Relaxed crystal structures

Mg4HfPd15 (P4/mmm), relaxed in r2SCAN:
{"group": "P4/mmm", "cell": {"a": 3.955, "c": 19.613}, "sites": [["Mg", "2g", 0, 0, 0.2022], ["Mg", "2g", 0, 0, 0.4001], ["Hf", "1a", 0, 0, 0], ["Pd", "1c", 0.5, 0.5, 0], ["Pd", "2e", 0, 0.5, 0.5], ["Pd", "2h", 0.5, 0.5, 0.2015], ["Pd", "2h", 0.5, 0.5, 0.4012], ["Pd", "4i", 0, 0.5, 0.1005], ["Pd", "4i", 0, 0.5, 0.3014]]}

Hf4CoPd5Sn4 (P-42m), relaxed in PBEsol:
{"group": "P-42m", "cell": {"a": 6.327, "c": 6.479}, "sites": [["Co", "1a", 0, 0, 0], ["Pd", "1d", 0.5, 0.5, 0], ["Pd", "1b", 0.5, 0.5, 0.5], ["Pd", "1c", 0, 0, 0.5], ["Pd", "2e", 0.5, 0, 0], ["Hf", "4n", 0.2448, 0.2448, 0.2542], ["Sn", "4n", 0.2487, 0.2487, 0.744]]}

CoPd2Be3 (P-3m1), relaxed in r2SCAN:
{"group": "P-3m1", "cell": {"a": 3.867, "c": 4.79}, "sites": [["Co", "1a", 0, 0, 0], ["Pd", "2d", "1/3", "2/3", 0.3286], ["Be", "1b", 0, 0, 0.5], ["Be", "2d", "1/3", "2/3", 0.8479]]}

FePd2Be3 (P4/mmm), relaxed in PBEsol:
{"group": "P4/mmm", "cell": {"a": 2.734, "c": 8.182}, "sites": [["Fe", "1a", 0, 0, 0], ["Pd", "2g", 0, 0, 0.3274], ["Be", "1d", 0.5, 0.5, 0.5], ["Be", "2h", 0.5, 0.5, 0.1427]]}

CoPd3Be4 (Im-3m), no spin, relaxed in r2SCAN:
{"group": "Im-3m", "cell": {"a": 5.51}, "sites": [["Co", "2a", 0, 0, 0], ["Pd", "6b", 0, 0.5, 0.5], ["Be", "8c", 0.25, 0.25, 0.25]]}

CoPd3Zn4 (Im-3m), no spin, relaxed in r2SCAN:
{"group": "Im-3m", "cell": {"a": 5.972}, "sites": [["Co", "2a", 0, 0, 0], ["Pd", "6b", 0, 0.5, 0.5], ["Zn", "8c", 0.25, 0.25, 0.25]]}

CoPd2Zn3 (P4/mmm), relaxed in PBEsol:
{"group": "P4/mmm", "cell": {"a": 2.945, "c": 8.889}, "sites": [["Co", "1a", 0, 0, 0], ["Pd", "2g", 0, 0, 0.3262], ["Zn", "1d", 0.5, 0.5, 0.5], ["Zn", "2h", 0.5, 0.5, 0.1484]]}

LiCoPd2Be2 (P4/mmm), relaxed in r2SCAN:
{"group": "P4/mmm", "cell": {"a": 2.755, "c": 8.64}, "sites": [["Co", "1a", 0, 0, 0], ["Pd", "2g", 0, 0, 0.3036], ["Li", "1d", 0.5, 0.5, 0.5], ["Be", "2h", 0.5, 0.5, 0.1363]]}

CoPd2Te2 (Ibam), relaxed in PBEsol:
{"group": "Ibam", "cell": {"a": 6.204, "b": 11.017, "c": 5.168}, "sites": [["Co", "4a", 0, 0, 0.25], ["Te", "8j", 0.2144, 0.1455, 0], ["Pd", "8j", 0.6324, 0.1053, 0]]}

FeCoPd4Be6 (P4/mmm), relaxed in r2SCAN:
{"group": "P4/mmm", "cell": {"a": 3.869, "c": 8.349}, "sites": [["Fe", "1a", 0, 0, 0], ["Co", "1c", 0.5, 0.5, 0], ["Pd", "2g", 0, 0, 0.3292], ["Pd", "2h", 0.5, 0.5, 0.3288], ["Be", "2e", 0, 0.5, 0.5], ["Be", "4i", 0, 0.5, 0.147]]}

Ti4CoPd11 (Amm2), relaxed in PBEsol:
{"group": "Amm2", "cell": {"a": 8.85, "b": 5.436, "c": 9.451}, "sites": [["Ti", "2a", 0, 0, 0.3333], ["Ti", "4c", 0.2414, 0, -0.0086], ["Ti", "2b", 0.5, 0, 0.6648], ["Co", "2a", 0, 0, 0.8294], ["Pd", "4d", 0, 0.2495, 0.5798], ["Pd", "4c", 0.2525, 0, 0.4993], ["Pd", "8f", 0.2453, 0.2519, 0.2497], ["Pd", "2b", 0.5, 0, 0.1627], ["Pd", "4e", 0.5, 0.2499, 0.9118]]}

ScTi3CoPd11 (Amm2), relaxed in r2SCAN:
{"group": "Amm2", "cell": {"a": 8.977, "b": 5.534, "c": 9.534}, "sites": [["Ti", "2a", 0, 0, 0.3333], ["Ti", "4c", 0.2514, 0, 0.0008], ["Sc", "2b", 0.5, 0, 0.6687], ["Co", "2a", 0, 0, 0.8304], ["Pd", "4d", 0, 0.2515, 0.5789], ["Pd", "4c", 0.2474, 0, 0.501], ["Pd", "8f", 0.2406, 0.2499, 0.2546], ["Pd", "2b", 0.5, 0, 0.1694], ["Pd", "4e", 0.5, 0.2507, 0.9173]]}

Ti2CoPd5 (Cmcm), relaxed in r2SCAN:
{"group": "Cmcm", "cell": {"a": 5.461, "b": 9.442, "c": 8.917}, "sites": [["Ti", "4a", 0, 0, 0], ["Ti", "4c", 0, 0.334, 0.25], ["Co", "4c", 0, 0.8288, 0.25], ["Pd", "8g", 0.2506, 0.5818, 0.25], ["Pd", "4b", 0, 0.5, 0], ["Pd", "8d", 0.25, 0.25, 0]]}

ScHfTi2CoPd11 (Amm2), relaxed in r2SCAN:
{"group": "Amm2", "cell": {"a": 9.038, "b": 5.568, "c": 9.586}, "sites": [["Hf", "2a", 0, 0, 0.3333], ["Ti", "4c", 0.2522, 0, 0.0014], ["Sc", "2b", 0.5, 0, 0.6691], ["Co", "2a", 0, 0, 0.8303], ["Pd", "4d", 0, 0.2512, 0.5808], ["Pd", "4c", 0.25, 0, 0.5023], ["Pd", "8f", 0.245, 0.2523, 0.2541], ["Pd", "2b", 0.5, 0, 0.1699], ["Pd", "4e", 0.5, 0.2502, 0.9183]]}
